Relaxed structures: P6/mmm SrAg5(10-10) on P63/mmc MoS2(0001)

2 cells of SrAg5(10-10) on 6 of MoS2(0001), with [1-210] along [1-100]; the film is strained by +4.7% and −3.5% in the plane and −0.4% along its normal. The learned potential PET-MAD placed the film on the substrate, for up to three pairs of terminations. DFT then relaxed up to 6 Å on each side of the interface, with the rest of the substrate held and the rest of the film rigid, and the same atoms of each slab alone.

The interface (30 Ag, 24 Mo, 48 S and 6 Sr atoms), relaxed in r2SCAN+rVV10:
108
Lattice="0 5.4989 0 -9.5243 0 0 0 0 50.4" pbc="T T F"
S -7.938 0.918 6.835
S -4.763 0.918 6.835
S -1.589 0.918 6.835
S -6.351 3.667 6.835
S -3.176 3.667 6.835
S -0.001 3.667 6.835
Mo -6.352 1.833 8.391
Mo -3.177 1.833 8.391
Mo -0.002 1.833 8.391
Mo -7.939 4.583 8.391
Mo -4.764 4.583 8.391
Mo -1.59 4.583 8.391
S -7.939 0.918 9.946
S -4.764 0.918 9.946
S -1.589 0.918 9.946
S -6.352 3.668 9.946
S -3.177 3.668 9.946
S -0.002 3.668 9.946
S -6.349 1.833 12.996
S -3.175 1.833 12.996
S 0 1.833 12.996
S -7.937 4.582 12.996
S -4.762 4.582 12.996
S -1.587 4.582 12.996
Mo -7.937 0.916 14.552
Mo -4.762 0.916 14.552
Mo -1.587 0.916 14.552
Mo -6.349 3.666 14.552
Mo -3.175 3.666 14.552
Mo 0 3.666 14.552
S -6.349 1.833 16.108
S -3.175 1.833 16.108
S 0 1.833 16.108
S -7.937 4.582 16.108
S -4.762 4.582 16.108
S -1.587 4.582 16.108
S -7.937 0.916 19.197
S -4.762 0.916 19.197
S -1.587 0.916 19.197
S -6.349 3.666 19.197
S -3.175 3.666 19.197
S 0 3.666 19.197
Mo -6.349 1.833 20.753
Mo -3.175 1.833 20.753
Mo 0 1.833 20.753
Mo -7.937 4.582 20.753
Mo -4.762 4.582 20.753
Mo -1.587 4.582 20.753
S -7.937 0.916 22.309
S -4.762 0.916 22.309
S -1.587 0.916 22.309
S -6.349 3.666 22.309
S -3.175 3.666 22.309
S 0 3.666 22.309
S -6.354 1.845 25.331
S -3.182 1.847 25.32
S -0.002 1.846 25.319
S -7.938 4.581 25.323
S -4.77 4.58 25.323
S -1.592 4.596 25.33
Mo -7.954 0.908 26.879
Mo -4.756 0.906 26.878
Mo -1.592 0.945 26.88
Mo -9.519 3.675 26.879
Mo -6.354 3.687 26.883
Mo -3.19 3.676 26.879
S -6.354 1.802 28.424
S -1.591 4.63 28.437
S -9.52 1.833 28.473
S -3.19 1.833 28.471
S -7.968 4.609 28.497
S -4.742 4.608 28.498
Ag -8.784 0.43 30.875
Ag -3.969 0.43 30.876
Sr -1.612 3.071 30.895
Sr -6.371 3.381 30.872
Ag -1.616 0.356 32.548
Ag -6.379 0.582 32.522
Ag -8.789 1.847 33.258
Ag -3.969 1.849 33.257
Ag -8.724 4.58 33.279
Ag -4.033 4.582 33.281
Ag -6.379 3.192 34.095
Ag -1.617 3.223 34.101
Sr -6.378 0.456 35.724
Sr -1.616 0.456 35.724
Ag -8.76 3.206 35.723
Ag -3.998 3.206 35.723
Ag -6.379 3.206 37.374
Ag -1.617 3.206 37.374
Ag -8.76 1.831 38.18
Ag -3.998 1.831 38.18
Ag -8.76 4.58 38.181
Ag -3.998 4.58 38.181
Ag -6.379 0.456 38.989
Ag -1.617 0.456 38.989
Ag -8.761 0.458 40.614
Ag -3.999 0.458 40.614
Sr -6.383 3.206 40.603
Sr -1.621 3.206 40.603
Ag -6.381 0.459 42.408
Ag -1.619 0.459 42.408
Ag -8.764 1.858 43.014
Ag -4.002 1.858 43.014
Ag -8.762 4.556 43.013
Ag -4 4.556 43.013
Ag -6.383 3.206 43.672
Ag -1.621 3.206 43.672

The strained slab of P6/mmm SrAg5(10-10) alone (30 Ag and 6 Sr atoms), relaxed in r2SCAN+rVV10:
36
Lattice="0 5.4989 0 -9.5243 0 0 0 0 25.92" pbc="T T F"
Ag -8.762 0.463 6.582
Ag -4 0.465 6.583
Sr -6.375 3.223 6.552
Sr -1.612 3.213 6.553
Ag -6.382 0.476 8.211
Ag -1.62 0.463 8.211
Ag -8.766 1.853 8.969
Ag -3.998 1.852 8.97
Ag -8.76 4.587 8.976
Ag -4.004 4.586 8.975
Ag -6.382 3.214 9.78
Ag -1.619 3.219 9.781
Sr -6.379 0.466 11.413
Sr -1.617 0.466 11.413
Ag -8.761 3.216 11.413
Ag -3.999 3.216 11.413
Ag -6.38 3.216 13.064
Ag -1.618 3.216 13.064
Ag -8.761 1.841 13.87
Ag -3.999 1.841 13.87
Ag -8.761 4.59 13.87
Ag -3.999 4.59 13.87
Ag -6.38 0.466 14.678
Ag -1.618 0.466 14.678
Ag -8.762 0.468 16.303
Ag -4 0.468 16.303
Sr -6.384 3.215 16.293
Sr -1.622 3.215 16.293
Ag -6.382 0.469 18.098
Ag -1.62 0.469 18.098
Ag -8.765 1.868 18.703
Ag -4.003 1.868 18.703
Ag -8.763 4.566 18.702
Ag -4.001 4.566 18.702
Ag -6.384 3.216 19.362
Ag -1.622 3.216 19.362

The interface (30 Ag, 24 Mo, 48 S and 6 Sr atoms), relaxed in r2SCAN+rVV10:
108
Lattice="0 5.4989 0 -9.5243 0 0 0 0 50.4" pbc="T T F"
S -7.938 0.918 6.84
S -4.763 0.918 6.84
S -1.589 0.918 6.84
S -6.351 3.667 6.84
S -3.176 3.667 6.84
S -0.001 3.667 6.84
Mo -6.352 1.833 8.396
Mo -3.177 1.833 8.396
Mo -0.002 1.833 8.396
Mo -7.939 4.583 8.396
Mo -4.764 4.583 8.396
Mo -1.59 4.583 8.396
S -7.939 0.918 9.951
S -4.764 0.918 9.951
S -1.589 0.918 9.951
S -6.352 3.668 9.951
S -3.177 3.668 9.951
S -0.002 3.668 9.951
S -6.349 1.833 13.001
S -3.175 1.833 13.001
S 0 1.833 13.001
S -7.937 4.582 13.001
S -4.762 4.582 13.001
S -1.587 4.582 13.001
Mo -7.937 0.916 14.557
Mo -4.762 0.916 14.557
Mo -1.587 0.916 14.557
Mo -6.349 3.666 14.557
Mo -3.175 3.666 14.557
Mo 0 3.666 14.557
S -6.349 1.833 16.113
S -3.175 1.833 16.113
S 0 1.833 16.113
S -7.937 4.582 16.113
S -4.762 4.582 16.113
S -1.587 4.582 16.113
S -7.937 0.916 19.202
S -4.762 0.916 19.202
S -1.587 0.916 19.202
S -6.349 3.666 19.202
S -3.175 3.666 19.202
S 0 3.666 19.202
Mo -6.349 1.833 20.758
Mo -3.175 1.833 20.758
Mo 0 1.833 20.758
Mo -7.937 4.582 20.758
Mo -4.762 4.582 20.758
Mo -1.587 4.582 20.758
S -7.937 0.916 22.314
S -4.762 0.916 22.314
S -1.587 0.916 22.314
S -6.349 3.666 22.314
S -3.175 3.666 22.314
S 0 3.666 22.314
S -6.36 1.822 25.377
S -3.189 1.823 25.378
S -0.012 1.827 25.374
S -7.949 4.579 25.37
S -4.774 4.574 25.368
S -1.602 4.577 25.37
Mo -7.953 0.907 26.931
Mo -4.776 0.893 26.934
Mo -1.596 0.905 26.93
Mo -6.358 3.666 26.922
Mo -3.191 3.667 26.925
Mo -0.014 3.665 26.922
S -6.357 1.829 28.487
S -3.19 1.825 28.483
S -0.017 1.836 28.493
S -7.947 4.571 28.488
S -4.778 4.564 28.505
S -1.602 4.573 28.494
Ag -7.327 0.418 30.816
Ag -2.574 0.455 30.818
Ag -0.178 1.844 31.378
Ag -4.941 4.545 31.387
Ag -4.963 1.752 31.527
Ag -0.2 4.641 31.53
Ag -7.336 3.193 32.113
Ag -2.569 3.187 32.113
Sr -7.348 0.441 33.898
Sr -2.584 0.439 33.899
Ag -4.956 3.225 33.865
Ag -0.195 3.156 33.863
Ag -7.338 3.188 35.498
Ag -2.575 3.188 35.498
Ag -4.956 1.814 36.304
Ag -0.194 1.814 36.304
Ag -4.957 4.563 36.304
Ag -0.194 4.563 36.304
Ag -7.338 0.439 37.113
Ag -2.576 0.439 37.113
Ag -4.957 0.439 38.762
Ag -0.194 0.439 38.762
Sr -7.337 3.188 38.762
Sr -2.575 3.188 38.762
Ag -7.344 0.438 40.397
Ag -2.582 0.438 40.397
Ag -4.963 1.805 41.204
Ag -0.201 1.805 41.204
Ag -4.961 4.565 41.202
Ag -0.199 4.565 41.202
Ag -7.345 3.193 41.976
Ag -2.582 3.193 41.976
Sr -7.337 0.441 43.611
Sr -2.575 0.441 43.611
Ag -4.959 3.19 43.608
Ag -0.197 3.19 43.608

The strained slab of P6/mmm SrAg5(10-10) alone (30 Ag and 6 Sr atoms), relaxed in r2SCAN+rVV10:
36
Lattice="0 5.4989 0 -9.5243 0 0 0 0 25.92" pbc="T T F"
Ag -7.348 0.429 6.56
Ag -2.586 0.432 6.562
Ag -4.964 1.778 7.225
Ag -0.204 1.785 7.215
Ag -4.967 4.58 7.222
Ag -0.203 4.586 7.227
Ag -7.346 3.181 7.81
Ag -2.584 3.183 7.81
Sr -7.353 0.43 9.62
Sr -2.582 0.431 9.624
Ag -4.965 3.183 9.621
Ag -0.202 3.179 9.62
Ag -7.346 3.179 11.247
Ag -2.583 3.179 11.247
Ag -4.964 1.805 12.053
Ag -0.202 1.805 12.053
Ag -4.964 4.554 12.053
Ag -0.202 4.554 12.053
Ag -7.346 0.429 12.861
Ag -2.584 0.429 12.861
Ag -4.964 0.43 14.51
Ag -0.202 0.43 14.51
Sr -7.345 3.179 14.511
Sr -2.583 3.179 14.511
Ag -7.352 0.429 16.146
Ag -2.589 0.429 16.146
Ag -4.971 1.796 16.953
Ag -0.209 1.796 16.953
Ag -4.969 4.556 16.951
Ag -0.207 4.556 16.951
Ag -7.353 3.184 17.725
Ag -2.59 3.184 17.725
Sr -7.345 0.432 19.36
Sr -2.582 0.432 19.36
Ag -4.967 3.181 19.357
Ag -0.205 3.181 19.357
